Relaxed structures from a DFT study of Cl on O's site in amorphous Ga-Zn oxide (Ga:Zn = 2:1)

They can include metastable forms and reference structures, such as a clean host or a free molecule. Learned potentials proposed many of the starting structures, and made any amorphous part.

A periodic cell (ClGa48O95Zn24, charge +1), relaxed in r2SCAN:
168
Lattice="12.8389 0 0 0 12.8389 0 0 0 12.8389" pbc="T T T"
O 1.475 4.044 0.078
Zn 9.296 7.854 0.096
O 11.223 10.777 0.233
Ga 12.477 3.996 0.309
Zn 4.427 8.174 0.261
O 11.854 2.208 0.394
O 0.694 12.522 0.412
O 4.786 6.3 0.605
O 5.854 9.514 0.634
O 5.234 12.253 0.555
O 6.935 4.59 0.78
Ga 10.088 1.42 0.886
Zn 3.362 11.328 0.922
O 9.197 12.544 0.93
Zn 2.739 2.833 0.977
O 7.718 7.601 1.26
O 3.16 9.238 1.263
Ga 7.253 2.842 1.368
O 10.775 8.083 1.422
Ga 12.793 0.974 1.458
Ga 11.911 6.65 1.486
Ga 1.402 8.832 1.634
O 9.044 2.72 1.675
O 11.703 4.826 1.816
Ga 11.323 9.824 1.792
Ga 7.411 5.942 1.979
O 1.338 1.952 2.127
Ga 6.967 9.077 2.061
O 3.975 3.788 2.181
Ga 4.435 5.592 2.231
O 0.739 7.143 2.201
O 11.2 0.785 2.416
O 0.233 10.101 2.398
O 7.409 10.859 2.374
Zn 5.79 11.96 2.486
Ga 8.957 11.809 2.616
Zn 10.142 4.004 2.697
O 9.027 5.607 2.778
O 3.852 11.495 2.831
O 6.437 2.368 2.977
O 10.225 10.574 3.045
Zn 3.971 9.475 3.081
O 6.031 5.796 3.177
O 3.372 6.559 3.322
Ga 1.631 6.112 3.473
O 5.71 8.862 3.466
Ga 4.801 2.967 3.638
Ga 1.802 2.461 3.777
O 2.252 9.166 3.821
O 8.738 0.347 3.862
O 3.473 1.669 4.044
O 1.484 4.341 3.986
Ga 10.463 1.209 4.081
O 8.308 8.355 4.068
Ga 1 10.502 4.09
Ga 9.191 6.699 4.23
O 5.716 12.836 4.198
O 10.076 2.956 4.318
O 10.798 7.589 4.285
Ga 3.634 12.621 4.334
Ga 7.106 1.184 4.354
O 1.645 12.181 4.475
Zn 9.978 9.47 4.615
Zn 5.168 5.978 4.916
Ga 6.781 8.813 4.963
O 4.854 4.039 5.117
O 0.979 6.781 5.082
O 12.53 9.639 5.14
O 11.437 0.314 5.312
O 0.782 2.271 5.279
Ga 12.263 7.677 5.285
Zn 2.506 8.059 5.381
Zn 8.766 3.547 5.612
O 8.662 5.572 5.601
Zn 0.468 0.399 5.721
Ga 0.769 4.055 5.711
O 7.223 2.332 5.761
Cl 11.565 4.973 5.874
O 6.432 7.297 6.04
O 6.87 10.329 5.979
O 3.832 6.864 6.117
O 3.961 12.095 6.143
O 9.886 10.364 6.255
Zn 10.635 12.017 6.518
Zn 5.622 3.213 6.672
O 1.895 9.321 6.67
Ga 5.484 11.203 6.838
Ga 7.924 6.553 6.972
Ga 0.144 9.582 6.971
O 12.024 7.963 7.145
O 1.756 4.448 7.159
Ga 3.151 5.68 7.321
Zn 5.088 7.935 7.315
O 8.929 8.053 7.257
Zn 8.356 10.026 7.307
O 1.253 0.23 7.456
O 9.448 3.333 7.479
Ga 3.069 0.089 7.553
O 4.75 9.733 7.654
O 3.838 1.687 7.929
O 4.329 4.426 7.932
Ga 10.687 4.477 8.121
Zn 2.896 9.831 8.113
Ga 10.512 7.834 8.186
O 12.746 10.796 8.216
O 5.985 12.382 8.159
O 7.5 5.575 8.421
O 10.711 12.303 8.365
O 6.427 3.011 8.5
Zn 2.871 3.189 8.545
O 2.23 6.598 8.627
O 12.361 4.147 8.679
Ga 8.22 2.887 8.777
Zn 5.499 1.347 8.881
O 10.183 6.111 8.865
O 4.911 6.961 8.976
O 2.839 11.683 9.033
Zn 5.769 4.884 9.115
Ga 0.809 5.461 9.086
O 7.862 10.531 9.111
Ga 0.935 12.208 9.148
O 8.302 1.171 9.503
O 10.451 9.199 9.474
Ga 11.327 10.889 9.507
Ga 10.012 0.51 9.661
Zn 0.116 2.522 9.706
O 11.07 2.007 9.799
Ga 6.597 11.749 9.8
O 2.619 9.154 9.921
O 1.766 4.003 9.951
O 12.639 6.734 10.013
Ga 3.312 7.435 10.031
O 7.821 7.806 10.003
O 1.147 0.975 10.119
O 8.937 4.003 10.142
Ga 8.503 5.908 10.068
Ga 8.727 9.39 10.254
Ga 6.096 7.448 10.357
O 5.7 0.616 10.643
Ga 3.489 10.648 10.579
O 0.024 11.266 10.586
O 5.327 10.697 10.745
O 10.179 11.844 10.749
O 6.569 5.655 10.879
Ga 10.222 3.028 11.081
Ga 11.344 6.059 11.145
O 4.691 8.08 11.243
O 2.407 6.526 11.389
Zn 7.651 1.062 11.462
O 11.516 4.227 11.533
Ga 2.535 4.693 11.538
O 9.611 6.492 11.536
O 4.261 4.095 11.589
Zn 0.801 7.636 11.584
O 7.58 11.841 11.603
Zn 1.892 0.457 11.804
O 9.426 1.689 11.998
O 2.691 11.449 11.986
O 8.876 9.574 12.077
Ga 5.013 0.997 12.341
Ga 5.608 5.029 12.349
Ga 0.136 10.949 12.389
Ga 6.167 10.947 12.422
Ga 9.497 11.335 12.36
O 3.31 1.453 12.65
O 12.44 6.407 12.602
O 0.709 9.184 12.733
O 6.511 1.96 12.811

A periodic cell (ClGa48O95Zn24, charge +1), relaxed in HSE06:
168
Lattice="12.8389 0 0 0 12.8389 0 0 0 12.8389" pbc="T T T"
O 1.465 4.036 0.071
Zn 9.302 7.857 0.103
O 11.231 10.763 0.235
Ga 12.472 3.99 0.311
Zn 4.439 8.175 0.262
O 11.849 2.211 0.402
O 0.671 12.524 0.393
O 4.788 6.299 0.612
O 5.86 9.521 0.63
O 5.233 12.254 0.555
O 6.929 4.595 0.785
Ga 10.087 1.424 0.885
Zn 3.373 11.326 0.924
O 9.215 12.54 0.923
Zn 2.74 2.828 0.965
O 7.726 7.61 1.277
O 3.159 9.234 1.271
Ga 7.252 2.848 1.364
O 10.796 8.079 1.422
Ga 12.791 0.974 1.451
Ga 11.931 6.651 1.48
Ga 1.401 8.828 1.606
O 9.04 2.721 1.67
O 11.702 4.834 1.806
Ga 11.336 9.82 1.795
Ga 7.406 5.949 1.982
O 1.338 1.941 2.122
Ga 6.966 9.087 2.059
O 3.973 3.781 2.181
Ga 4.436 5.58 2.228
O 0.759 7.14 2.19
O 11.203 0.789 2.411
O 0.247 10.078 2.405
O 7.418 10.866 2.363
Zn 5.795 11.961 2.493
Ga 8.967 11.811 2.607
Zn 10.134 4.013 2.689
O 9.012 5.61 2.792
O 3.861 11.5 2.838
O 6.439 2.371 2.969
O 10.226 10.57 3.032
Zn 3.97 9.483 3.087
O 6.025 5.801 3.17
O 3.378 6.53 3.333
Ga 1.635 6.115 3.477
O 5.72 8.879 3.464
Ga 4.803 2.958 3.631
O 8.747 0.351 3.846
Ga 1.804 2.468 3.763
O 2.28 9.17 3.867
O 3.469 1.669 4.033
O 1.477 4.342 3.978
Ga 10.472 1.211 4.075
O 8.309 8.352 4.086
Ga 1.016 10.487 4.095
O 5.721 0.017 4.193
Ga 9.193 6.703 4.237
Ga 7.118 1.19 4.341
O 10.093 2.957 4.309
O 10.795 7.592 4.298
Ga 3.632 12.625 4.335
O 1.652 12.167 4.478
Zn 9.967 9.475 4.61
Zn 5.14 5.973 4.903
Ga 6.779 8.813 4.964
O 4.868 4.026 5.107
O 0.962 6.781 5.07
O 12.547 9.639 5.149
O 11.434 0.325 5.316
O 0.793 2.272 5.263
Ga 12.26 7.692 5.288
Zn 2.483 8.05 5.418
Zn 8.794 3.547 5.614
O 8.677 5.583 5.613
Zn 0.473 0.403 5.712
O 7.247 2.333 5.742
Ga 0.779 4.048 5.705
Cl 11.58 4.969 5.878
O 6.428 7.299 6.034
O 6.857 10.327 5.978
O 3.823 6.852 6.129
O 3.969 12.111 6.145
O 9.869 10.387 6.239
Zn 10.62 12.037 6.525
Zn 5.652 3.212 6.655
O 1.863 9.275 6.729
Ga 5.48 11.203 6.838
Ga 7.92 6.564 6.967
Ga 0.124 9.586 6.985
O 1.774 4.431 7.144
O 11.997 7.977 7.141
Ga 3.154 5.669 7.333
Zn 5.084 7.925 7.313
O 8.91 8.064 7.271
Zn 8.35 10.041 7.303
O 1.261 0.229 7.451
O 9.461 3.347 7.49
Ga 3.071 0.088 7.559
O 4.737 9.728 7.621
O 4.338 4.422 7.932
O 3.84 1.668 7.968
Ga 10.705 4.497 8.103
Zn 2.902 9.832 8.121
Ga 10.494 7.842 8.184
O 12.704 10.839 8.183
O 5.988 12.367 8.166
O 7.5 5.597 8.423
O 10.653 12.302 8.373
O 6.446 3.008 8.482
Zn 2.878 3.19 8.534
O 2.232 6.577 8.637
O 12.367 4.155 8.676
Ga 8.234 2.896 8.781
O 10.179 6.116 8.849
Zn 5.52 1.342 8.883
O 4.906 6.963 8.977
O 2.826 11.675 9.032
Zn 5.784 4.875 9.103
Ga 0.813 5.455 9.106
O 7.853 10.521 9.121
Ga 0.927 12.205 9.135
O 8.305 1.191 9.515
O 10.44 9.21 9.466
Ga 11.307 10.902 9.5
Ga 10.005 0.522 9.676
Zn 0.105 2.518 9.705
O 11.059 2.017 9.806
Ga 6.589 11.736 9.807
O 2.632 9.148 9.929
O 1.767 3.997 9.953
O 12.633 6.723 10.016
Ga 3.316 7.43 10.034
O 7.814 7.8 10.027
O 1.121 0.959 10.116
O 8.927 4.014 10.149
Ga 8.51 5.914 10.062
Ga 8.721 9.383 10.255
Ga 6.092 7.426 10.355
O 5.707 0.61 10.649
Ga 3.477 10.65 10.583
O 0.02 11.238 10.565
O 5.312 10.704 10.753
O 10.195 11.864 10.766
O 6.556 5.642 10.877
Ga 10.21 3.039 11.081
Ga 11.345 6.057 11.155
O 4.697 8.065 11.243
O 2.405 6.519 11.38
Zn 7.652 1.054 11.47
O 11.503 4.23 11.546
Ga 2.528 4.689 11.54
O 9.617 6.499 11.527
O 4.246 4.092 11.63
Zn 0.8 7.634 11.571
O 7.577 11.829 11.602
Zn 1.89 0.451 11.797
O 9.424 1.703 12.003
O 2.687 11.444 11.991
O 8.894 9.575 12.07
Ga 5.016 0.995 12.339
Ga 5.603 5.032 12.354
Ga 0.128 10.949 12.371
Ga 6.161 10.954 12.421
Ga 9.511 11.328 12.361
O 3.313 1.445 12.638
O 12.444 6.413 12.597
O 0.713 9.189 12.72
O 6.51 1.953 12.819

A periodic cell (Ga48O96Zn24), relaxed in r2SCAN:
168
Lattice="12.8389 0 0 0 12.8389 0 0 0 12.8389" pbc="T T T"
O 1.458 4.007 0.061
Zn 9.284 7.826 0.067
O 11.22 10.764 0.201
Ga 12.461 3.963 0.292
Zn 4.45 8.201 0.253
O 11.848 2.184 0.409
O 0.711 12.527 0.436
O 5.222 12.264 0.543
O 4.758 6.306 0.582
O 5.873 9.524 0.659
O 6.928 4.597 0.767
Ga 10.079 1.41 0.885
Zn 3.358 11.336 0.907
O 9.213 12.522 0.935
Zn 2.71 2.797 0.994
O 7.692 7.596 1.217
Ga 7.25 2.847 1.341
O 3.169 9.246 1.271
Ga 11.928 6.661 1.439
O 10.75 8.062 1.431
Ga 12.795 0.966 1.489
O 9.034 2.708 1.695
Ga 1.409 8.847 1.698
O 11.692 4.84 1.77
Ga 11.297 9.818 1.764
Ga 7.385 5.955 1.967
Ga 6.997 9.069 2.105
O 1.315 1.964 2.178
O 3.926 3.809 2.176
Ga 4.381 5.615 2.209
O 0.738 7.133 2.182
O 11.194 0.775 2.434
O 0.195 10.13 2.378
O 7.398 10.877 2.394
Zn 5.779 11.965 2.489
Ga 8.965 11.798 2.639
Zn 10.134 4.041 2.661
O 9 5.627 2.772
O 3.842 11.524 2.827
O 6.406 2.405 2.945
O 10.207 10.53 3.043
O 5.984 5.833 3.143
Zn 3.936 9.515 3.105
O 3.303 6.531 3.331
Ga 1.556 6.078 3.483
O 5.672 8.882 3.473
Ga 4.767 2.994 3.622
O 8.733 0.392 3.83
O 2.161 9.215 3.775
Ga 1.726 2.49 3.852
O 1.305 4.337 4.012
O 8.259 8.372 3.963
Ga 10.451 1.266 4.08
O 3.431 1.73 4.077
Ga 0.939 10.609 4.076
O 5.691 0.06 4.176
Ga 9.18 6.775 4.189
Ga 7.099 1.226 4.314
O 10.185 3.043 4.31
Ga 3.604 12.674 4.321
O 10.845 7.527 4.443
O 1.64 12.291 4.404
Zn 10.406 9.514 4.707
Zn 5.128 6.02 4.882
Ga 6.785 8.813 4.945
O 4.87 4.073 5.095
O 0.918 6.745 5.095
O 12.347 10.221 5.177
Zn 2.401 8.047 5.327
O 11.358 0.424 5.383
O 0.697 2.298 5.351
Zn 8.836 3.607 5.573
O 8.738 5.627 5.594
Ga 12.025 6.824 5.628
Zn 0.408 0.396 5.7
O 7.284 2.391 5.699
Ga 0.546 4.095 5.77
O 6.412 7.292 6.024
O 6.773 10.295 6.009
O 3.782 6.884 6.082
O 3.919 12.099 6.122
O 11.792 5.044 6.166
O 9.791 10.4 6.263
Zn 10.661 11.988 6.51
Zn 5.706 3.275 6.619
O 1.786 9.336 6.559
Ga 0.014 9.577 6.816
Ga 7.913 6.557 6.95
Ga 5.379 11.154 6.864
O 1.748 4.418 7.114
O 11.925 7.951 7.107
Ga 3.135 5.648 7.258
Zn 5.038 7.942 7.285
O 8.869 8.074 7.283
Zn 8.279 10.022 7.299
O 1.187 0.098 7.422
O 9.53 3.387 7.426
Ga 3.009 0.038 7.557
O 4.587 9.708 7.659
Ga 10.857 4.58 7.798
O 4.338 4.408 7.888
O 3.78 1.624 7.962
Zn 2.687 9.745 8.105
Ga 10.45 7.837 8.211
O 5.938 12.346 8.155
O 12.831 10.512 8.345
O 6.48 2.987 8.431
O 7.5 5.557 8.389
O 10.951 12.287 8.368
Zn 2.848 3.175 8.471
O 2.248 6.568 8.595
Ga 8.296 2.901 8.71
O 12.376 4.116 8.679
Zn 5.501 1.346 8.813
O 10.199 6.073 8.772
O 4.921 6.949 8.949
O 2.79 11.623 9.023
Zn 5.774 4.857 9.082
Ga 0.836 5.42 9.075
O 7.809 10.513 9.117
Ga 0.875 12.144 9.132
O 8.374 1.162 9.421
O 10.418 9.167 9.508
Ga 11.366 10.807 9.532
Ga 10.069 0.459 9.6
Zn 0.121 2.488 9.664
O 11.095 1.956 9.826
Ga 6.559 11.747 9.806
O 1.793 3.972 9.936
O 2.588 9.101 9.939
Ga 8.533 5.864 10.015
O 12.666 6.708 9.981
Ga 3.327 7.396 10.011
O 7.828 7.778 10.002
O 1.153 0.939 10.072
O 8.864 3.965 10.169
Ga 6.102 7.415 10.337
Ga 8.692 9.389 10.262
O 5.724 0.647 10.608
Ga 3.46 10.618 10.554
O 12.835 11.302 10.637
O 10.118 11.777 10.682
O 6.543 5.621 10.85
O 5.294 10.711 10.764
Ga 10.21 3.014 11.035
Ga 11.367 6.034 11.102
O 4.703 8.062 11.227
Zn 7.665 1.078 11.396
O 2.415 6.487 11.363
O 11.498 4.21 11.528
Ga 2.535 4.654 11.531
O 9.632 6.482 11.479
O 4.254 4.047 11.632
Zn 0.833 7.642 11.568
O 7.564 11.846 11.6
Zn 1.881 0.441 11.77
O 9.414 1.696 12.001
O 2.662 11.421 11.971
O 8.854 9.568 12.084
Ga 5.016 1.007 12.315
Ga 5.594 5.027 12.339
Ga 9.49 11.332 12.341
Ga 0.169 10.937 12.424
Ga 6.164 10.948 12.435
O 3.3 1.426 12.649
O 12.444 6.43 12.557
O 6.521 1.957 12.785
O 0.722 9.169 12.761

A periodic cell (Ga48O96Zn24), relaxed in HSE06:
168
Lattice="12.8389 0 0 0 12.8389 0 0 0 12.8389" pbc="T T T"
O 1.448 4.002 0.056
Zn 9.281 7.831 0.073
O 11.223 10.749 0.204
Ga 12.457 3.962 0.298
Zn 4.465 8.2 0.256
O 11.842 2.188 0.415
O 0.689 12.526 0.419
O 5.223 12.259 0.543
O 4.754 6.302 0.589
O 5.884 9.524 0.66
O 6.917 4.599 0.772
Ga 10.076 1.411 0.885
Zn 3.368 11.331 0.905
O 9.228 12.516 0.931
Zn 2.711 2.792 0.983
O 7.694 7.598 1.229
Ga 7.245 2.85 1.339
O 3.168 9.245 1.274
Ga 11.938 6.662 1.441
O 10.764 8.059 1.43
Ga 12.792 0.966 1.478
O 9.03 2.711 1.683
Ga 1.41 8.845 1.689
O 11.69 4.847 1.767
Ga 11.306 9.812 1.767
Ga 7.378 5.957 1.97
Ga 6.998 9.071 2.114
O 1.316 1.951 2.172
O 3.927 3.8 2.176
Ga 4.38 5.601 2.207
O 0.747 7.132 2.178
O 11.196 0.78 2.426
O 0.203 10.117 2.383
O 7.406 10.878 2.387
Zn 5.784 11.962 2.499
Ga 8.971 11.794 2.632
Zn 10.124 4.046 2.656
O 8.986 5.628 2.783
O 3.849 11.531 2.834
O 6.408 2.406 2.942
O 10.21 10.525 3.035
O 5.976 5.839 3.138
Zn 3.932 9.526 3.105
O 3.3 6.505 3.332
Ga 1.554 6.074 3.479
O 5.673 8.901 3.476
Ga 4.768 2.983 3.617
O 8.74 0.391 3.817
Ga 1.724 2.492 3.838
O 2.171 9.213 3.792
O 1.295 4.334 3.999
O 8.242 8.366 3.96
Ga 10.457 1.262 4.073
O 3.424 1.729 4.07
Ga 0.947 10.598 4.077
O 5.696 0.078 4.172
Ga 9.173 6.782 4.191
Ga 7.111 1.23 4.304
O 10.185 3.035 4.298
Ga 3.602 12.677 4.323
O 1.647 12.276 4.411
O 10.833 7.529 4.459
Zn 10.428 9.535 4.715
Zn 5.114 6.012 4.877
Ga 6.779 8.817 4.946
O 4.886 4.06 5.085
O 0.905 6.736 5.082
O 12.365 10.203 5.177
O 0.69 2.301 5.329
Zn 2.382 8.034 5.339
O 11.359 0.415 5.372
Zn 8.858 3.609 5.577
O 8.735 5.637 5.597
Ga 12.02 6.822 5.629
Zn 0.413 0.403 5.697
O 7.305 2.389 5.686
Ga 0.553 4.093 5.76
O 6.41 7.299 6.023
O 6.772 10.299 6.005
O 3.775 6.873 6.086
O 3.93 12.118 6.126
O 11.804 5.043 6.169
O 9.79 10.424 6.259
Zn 10.637 12.022 6.534
Zn 5.73 3.268 6.605
O 1.771 9.3 6.59
Ga 0.009 9.572 6.823
Ga 7.912 6.568 6.946
Ga 5.385 11.163 6.86
O 1.774 4.393 7.084
O 11.914 7.953 7.104
Ga 3.134 5.639 7.263
Zn 5.031 7.934 7.282
O 8.861 8.083 7.293
Zn 8.279 10.032 7.293
O 1.198 0.106 7.42
O 9.541 3.401 7.436
Ga 3.013 0.044 7.562
O 4.589 9.71 7.624
Ga 10.871 4.59 7.801
O 4.347 4.412 7.886
O 3.785 1.613 7.997
Zn 2.708 9.755 8.098
Ga 10.444 7.846 8.208
O 5.947 12.337 8.162
O 12.797 10.552 8.317
O 6.495 2.985 8.419
O 7.499 5.579 8.392
O 10.921 12.308 8.386
Zn 2.854 3.182 8.45
O 2.243 6.549 8.598
Ga 8.307 2.908 8.714
O 12.39 4.13 8.677
Zn 5.517 1.341 8.822
O 10.197 6.082 8.757
O 4.912 6.955 8.95
O 2.784 11.62 9.019
Zn 5.787 4.849 9.073
Ga 0.837 5.424 9.107
O 7.807 10.506 9.124
Ga 0.873 12.141 9.122
O 8.381 1.182 9.434
O 10.41 9.181 9.498
Ga 11.352 10.823 9.529
Ga 10.069 0.478 9.628
Zn 0.115 2.487 9.668
O 11.088 1.978 9.838
Ga 6.555 11.733 9.812
O 1.795 3.968 9.936
O 2.604 9.1 9.93
Ga 8.542 5.876 10.004
O 12.655 6.705 9.993
Ga 3.326 7.394 10.01
O 7.817 7.774 10.02
O 1.131 0.924 10.072
O 8.864 3.98 10.168
Ga 6.093 7.397 10.336
Ga 8.688 9.38 10.26
O 5.73 0.637 10.616
Ga 3.453 10.619 10.553
O 12.837 11.276 10.623
O 10.131 11.796 10.7
O 6.524 5.611 10.849
O 5.284 10.711 10.77
Ga 10.197 3.029 11.044
Ga 11.366 6.038 11.119
O 4.703 8.049 11.229
O 2.408 6.477 11.347
Zn 7.665 1.067 11.407
O 11.482 4.219 11.547
Ga 2.53 4.648 11.532
O 9.634 6.494 11.47
Zn 0.833 7.639 11.572
O 7.561 11.833 11.6
O 4.24 4.044 11.667
Zn 1.882 0.432 11.765
O 9.414 1.704 12.003
O 2.664 11.417 11.971
O 8.867 9.568 12.074
Ga 5.018 0.999 12.317
Ga 5.585 5.029 12.343
Ga 9.499 11.324 12.343
Ga 0.158 10.934 12.413
Ga 6.16 10.947 12.435
O 3.304 1.418 12.64
O 12.445 6.434 12.562
O 6.519 1.945 12.795
O 0.727 9.174 12.761

A periodic cell (ClGa48O95Zn24, charge -1), relaxed in r2SCAN:
168
Lattice="12.8389 0 0 0 12.8389 0 0 0 12.8389" pbc="T T T"
O 1.445 4.073 0.089
Zn 9.261 7.859 0.147
Zn 4.354 8.208 0.238
O 11.221 10.756 0.236
Ga 12.436 4.015 0.267
O 11.88 2.198 0.351
O 0.707 12.529 0.442
O 5.233 12.298 0.54
O 4.749 6.36 0.643
O 5.778 9.557 0.623
Ga 10.117 1.418 0.833
O 6.896 4.638 0.816
Zn 2.781 2.872 0.917
Zn 3.388 11.273 0.932
O 9.246 12.537 0.969
Ga 7.279 2.875 1.301
O 7.654 7.622 1.28
O 3.126 9.209 1.331
O 9.086 2.818 1.432
Ga 12.811 1.008 1.463
Ga 11.865 6.622 1.485
O 10.735 8.061 1.501
O 11.648 4.797 1.797
Ga 1.373 8.801 1.765
Ga 11.307 9.809 1.805
Ga 7.364 5.977 2.034
Ga 6.894 9.097 2.041
O 1.375 1.974 2.091
O 4.057 3.83 2.11
O 0.674 7.092 2.244
Ga 4.343 5.664 2.268
O 7.417 10.854 2.289
O 11.21 0.875 2.434
O 0.2 10.123 2.423
Zn 5.816 11.968 2.456
Ga 8.981 11.735 2.642
Zn 10.049 4.02 2.653
O 8.998 5.663 2.802
O 3.916 11.42 2.84
O 6.542 2.393 2.944
O 10.232 10.505 3.099
O 5.954 5.861 3.204
Zn 3.898 9.406 3.179
O 3.235 6.621 3.321
Ga 1.511 6.038 3.536
O 5.7 8.888 3.495
Ga 4.911 3.03 3.567
Ga 2.001 2.371 3.713
O 3.687 1.619 3.798
O 2.111 9.135 3.842
O 8.749 0.25 3.886
O 1.777 4.252 3.939
Ga 10.392 1.242 4.08
O 9.544 2.849 4.125
O 8.372 8.391 4.124
Ga 0.96 10.598 4.118
O 5.8 12.804 4.177
Ga 7.165 1.19 4.338
Ga 9.215 6.747 4.27
Ga 3.719 12.623 4.292
O 1.731 12.262 4.365
O 10.887 7.431 4.618
Zn 10.361 9.417 4.769
Zn 5.16 6.004 4.968
Ga 6.826 8.824 4.965
Cl 11.814 3.864 5.056
O 4.885 4.048 5.094
O 0.794 6.479 5.226
O 12.347 10.365 5.233
O 11.434 0.56 5.39
O 1.415 2.131 5.413
Zn 2.22 7.908 5.404
Zn 0.504 0.428 5.63
O 8.575 5.608 5.605
Zn 8.691 3.596 5.673
Ga 1.069 3.942 5.666
O 7.184 2.292 5.788
Ga 11.851 6.587 5.986
O 6.807 10.295 6.044
O 3.763 6.878 6.107
O 6.396 7.332 6.077
O 3.969 12.167 6.128
O 9.824 10.451 6.269
Zn 10.782 12.008 6.458
O 1.756 9.314 6.569
Zn 5.637 3.22 6.66
Ga 12.829 9.632 6.845
Ga 5.42 11.199 6.857
Ga 7.901 6.594 7.006
O 1.856 4.425 7.192
O 11.923 8.067 7.221
Zn 5.004 8.018 7.279
Zn 8.341 10.047 7.325
O 1.199 0.118 7.41
Ga 3.211 5.697 7.383
O 8.906 8.072 7.383
Ga 3.018 0.114 7.537
O 9.54 3.601 7.459
O 4.57 9.783 7.645
Ga 10.885 4.912 7.678
O 3.835 1.675 7.974
O 4.389 4.424 7.965
Zn 2.671 9.829 8.08
O 6 12.377 8.146
Ga 10.48 7.858 8.344
O 0.029 10.585 8.376
O 10.929 12.291 8.361
O 6.528 3.03 8.459
O 7.516 5.639 8.485
Zn 2.881 3.192 8.562
O 12.361 4.223 8.586
O 2.224 6.611 8.637
Ga 8.358 2.98 8.729
Zn 5.585 1.367 8.794
O 4.877 7.013 8.943
O 2.812 11.701 9.026
Zn 5.837 4.838 9.141
Ga 0.796 5.478 9.095
O 10.221 6.163 9.13
O 7.827 10.52 9.139
Ga 0.887 12.201 9.137
O 8.387 1.208 9.387
Ga 10.073 0.485 9.6
Zn 0.084 2.567 9.603
O 10.429 9.217 9.611
Ga 11.387 10.85 9.558
O 11.079 2.011 9.749
Ga 6.587 11.769 9.802
O 2.588 9.181 9.914
O 1.768 4.03 9.959
Ga 3.285 7.473 10.031
O 1.131 1.005 10.068
O 12.679 6.761 10.055
O 7.805 7.816 10.129
Ga 8.505 5.9 10.155
O 8.798 3.973 10.276
Ga 6.063 7.442 10.336
Ga 8.688 9.423 10.325
Ga 3.473 10.675 10.542
O 5.745 0.663 10.595
O 5.309 10.741 10.746
O 0.019 11.344 10.673
O 10.137 11.81 10.704
O 6.485 5.654 10.898
Ga 10.211 3.018 11.022
Ga 11.278 6.057 11.065
O 4.671 8.109 11.229
Zn 7.679 1.119 11.366
O 2.413 6.56 11.417
O 11.501 4.222 11.479
Ga 2.499 4.726 11.552
Zn 0.768 7.619 11.647
O 7.576 11.873 11.603
O 4.204 4.088 11.711
O 9.568 6.45 11.674
Zn 1.864 0.448 11.771
O 9.495 1.586 11.909
O 2.698 11.437 11.997
O 8.833 9.608 12.153
Ga 5.023 1.025 12.296
Ga 5.553 5.068 12.404
Ga 6.166 10.98 12.42
Ga 9.504 11.363 12.362
Ga 0.163 10.931 12.452
O 3.306 1.462 12.584
O 12.367 6.383 12.592
O 6.526 1.996 12.748
O 0.701 9.158 12.815
